Relaxed structures: Pm-3m FeRh(110) on Pmmn CuTe(001)

4 cells of FeRh(110) on 4 of CuTe(001), with [1-11] along [110]; the film is strained by +3.8% and −2.6% in the plane and −0.6% along its normal. The learned potential PET-MAD placed the film on the substrate, for up to three pairs of terminations. DFT then relaxed up to 6 Å on each side of the interface, with the rest of the substrate held and the rest of the film rigid, and the same atoms of each slab alone.

The interface (16 Cu, 24 Fe, 24 Rh and 16 Te atoms), relaxed in r2SCAN+rVV10:
80
Lattice="3.1949 3.9844 0 -6.3897 7.9688 0 0 0 38.4" pbc="T T F"
Te -1.6 3.971 7.428
Te 1.595 3.972 7.428
Te -4.795 7.956 7.428
Te -1.6 7.956 7.428
Cu -1.596 5.963 9.091
Cu 1.599 5.963 9.091
Cu -4.791 9.947 9.091
Cu -1.596 9.947 9.091
Cu 0.006 3.976 9.609
Cu -3.189 7.96 9.609
Cu 0.006 7.96 9.609
Cu -3.189 11.945 9.609
Te -0.003 1.985 11.263
Te -3.198 5.969 11.263
Te -0.003 5.969 11.263
Te -3.198 9.953 11.263
Te 1.56 3.986 14.45
Te -1.583 7.951 14.448
Te -1.608 3.975 14.499
Te -4.805 7.961 14.508
Cu -1.444 5.957 16.102
Cu 1.417 5.98 16.104
Cu -4.606 9.95 16.086
Cu -1.807 9.955 16.085
Cu 0.048 3.947 16.613
Cu 3.12 4.018 16.591
Cu -3.145 7.919 16.589
Cu -0.072 7.989 16.612
Te -0.042 1.999 18.21
Te -3.179 5.953 18.207
Te -3.207 9.951 18.51
Te -0.014 5.969 18.601
Rh -1.282 2.292 20.648
Fe 0.321 4.236 20.594
Rh -1.945 5.65 20.648
Fe -4.407 6.534 20.57
Fe -0.355 7.693 20.6
Fe -5.211 9.379 20.573
Rh -2.816 8.509 20.772
Rh -3.606 11.388 20.772
Fe -1.621 3.968 22.644
Rh 0.731 2.924 22.74
Fe 2.352 4.916 22.735
Rh -3.962 5.027 22.741
Rh -0.015 5.953 22.725
Fe -2.377 7.011 22.735
Rh -4.808 7.955 22.781
Fe -3.215 9.948 22.779
Fe 1.171 1.476 24.843
Rh -1.227 2.478 24.817
Rh 2.762 3.47 24.841
Fe 0.372 4.469 24.81
Rh -2.003 5.461 24.817
Fe -4.401 6.466 24.844
Fe -0.408 7.455 24.806
Rh -2.797 8.457 24.841
Rh 0.779 2.974 26.919
Fe -1.617 3.97 26.919
Fe 2.377 4.966 26.919
Rh -0.019 5.962 26.919
Fe -2.416 6.958 26.919
Rh -4.812 7.955 26.919
Rh -0.818 8.951 26.919
Fe -3.214 9.947 26.919
Fe 1.179 1.48 29.016
Rh -1.218 2.476 29.016
Rh 2.776 3.472 29.016
Fe 0.38 4.468 29.016
Rh -2.016 5.464 29.016
Fe -4.412 6.46 29.016
Fe -0.419 7.456 29.016
Rh -2.815 8.453 29.016
Rh 0.779 2.974 31.113
Fe -1.617 3.97 31.113
Fe 2.377 4.966 31.113
Rh -0.019 5.962 31.113
Fe -2.416 6.958 31.113
Rh -4.812 7.955 31.113
Rh -0.818 8.951 31.113
Fe -3.214 9.947 31.113

The strained slab of Pm-3m FeRh(110) alone (24 Fe and 24 Rh atoms), relaxed in r2SCAN+rVV10:
48
Lattice="3.1949 3.9844 0 -6.3897 7.9688 0 0 0 24" pbc="T T F"
Fe 1.182 1.498 6.712
Fe 0.386 4.487 6.712
Fe -4.406 6.479 6.712
Fe -0.415 7.475 6.712
Rh -1.213 2.495 6.889
Rh 2.781 3.49 6.889
Rh -2.011 5.482 6.889
Rh -2.81 8.472 6.889
Fe -1.614 3.988 8.846
Fe 2.382 4.985 8.844
Fe -2.41 6.977 8.844
Fe -3.211 9.965 8.846
Rh 0.784 2.993 8.882
Rh -0.015 5.98 8.882
Rh -4.807 7.973 8.882
Rh -0.814 8.97 8.882
Fe 1.184 1.499 10.963
Rh -1.213 2.495 10.961
Rh 2.782 3.491 10.962
Fe 0.385 4.487 10.965
Rh -2.011 5.483 10.962
Fe -4.407 6.479 10.965
Fe -0.413 7.476 10.963
Rh -2.81 8.471 10.962
Rh 0.784 2.993 13.048
Fe -1.612 3.989 13.048
Fe 2.382 4.985 13.048
Rh -0.014 5.981 13.048
Fe -2.41 6.977 13.048
Rh -4.807 7.973 13.048
Rh -0.813 8.969 13.048
Fe -3.209 9.966 13.048
Fe 1.184 1.499 15.145
Rh -1.212 2.495 15.145
Rh 2.781 3.491 15.145
Fe 0.385 4.487 15.145
Rh -2.011 5.483 15.145
Fe -4.407 6.479 15.145
Fe -0.414 7.475 15.145
Rh -2.81 8.471 15.145
Rh 0.784 2.993 17.242
Fe -1.612 3.989 17.242
Fe 2.382 4.985 17.242
Rh -0.014 5.981 17.242
Fe -2.41 6.977 17.242
Rh -4.807 7.973 17.242
Rh -0.813 8.969 17.242
Fe -3.209 9.966 17.242
